Relaxed crystal structures

Y8CN3 (R-3m), relaxed in r2SCAN+rVV10:
{"group": "R-3m", "cell": {"a": 7.069, "c": 17.793}, "sites": [["Y", "6c", 0, 0, 0.2592], ["Y", "18h", 0.1652, 0.8348, 0.5914], ["C", "3a", 0, 0, 0], ["N", "9e", 0.5, 0, 0]]}

Y2FeC2 (C2/m), relaxed in r2SCAN+rVV10:
{"group": "C2/m", "cell": {"a": 10.891, "b": 5.041, "c": 6.728, "beta": 120.93}, "sites": [["Y", "4i", 0.0412, 0, 0.2794], ["Y", "4i", 0.3182, 0, 0.8933], ["Fe", "4i", 0.3701, 0, 0.3716], ["C", "4i", 0.183, 0, 0.1058], ["C", "4i", 0.4836, 0, 0.7011]]}

Y2FeC2 (Pnma), relaxed in r2SCAN+rVV10:
{"group": "Pnma", "cell": {"a": 6.266, "b": 5.042, "c": 9.692}, "sites": [["Y", "4c", 0.8159, 0.25, 0.0551], ["Y", "4c", 0.4769, 0.25, 0.7825], ["Fe", "4c", 0.2702, 0.25, 0.1434], ["C", "4c", 0.035, 0.25, 0.2613], ["C", "4c", 0.1937, 0.25, 0.9601]]}

Sc2Mn4Al3C3 (C2/c), relaxed in r2SCAN+rVV10:
{"group": "C2/c", "cell": {"a": 8.997, "b": 5.201, "c": 13.073, "beta": 103.45}, "sites": [["Sc", "8f", 0.0427, 0.0813, 0.8867], ["Mn", "8f", 0.1082, 0.4071, 0.0751], ["Mn", "8f", 0.2298, 0.4208, 0.4249], ["Al", "4e", 0, 0.4265, 0.25], ["Al", "8f", 0.2444, 0.1592, 0.2504], ["C", "4c", 0.25, 0.25, 0], ["C", "8f", 0.0882, 0.2646, 0.4998]]}

Mn2GeC (P63/mmc), relaxed in r2SCAN+rVV10:
{"group": "P6_3/mmc", "cell": {"a": 2.948, "c": 11.812}, "sites": [["Mn", "4f", "1/3", "2/3", 0.5873], ["Ge", "2c", "1/3", "2/3", 0.25], ["C", "2a", 0, 0, 0]]}

U2PdC2 (I4/mmm), relaxed in r2SCAN+rVV10:
{"group": "I4/mmm", "cell": {"a": 3.514, "c": 12.711}, "sites": [["U", "4e", 0, 0, 0.3504], ["Pd", "2a", 0, 0, 0], ["C", "4e", 0, 0, 0.168]]}
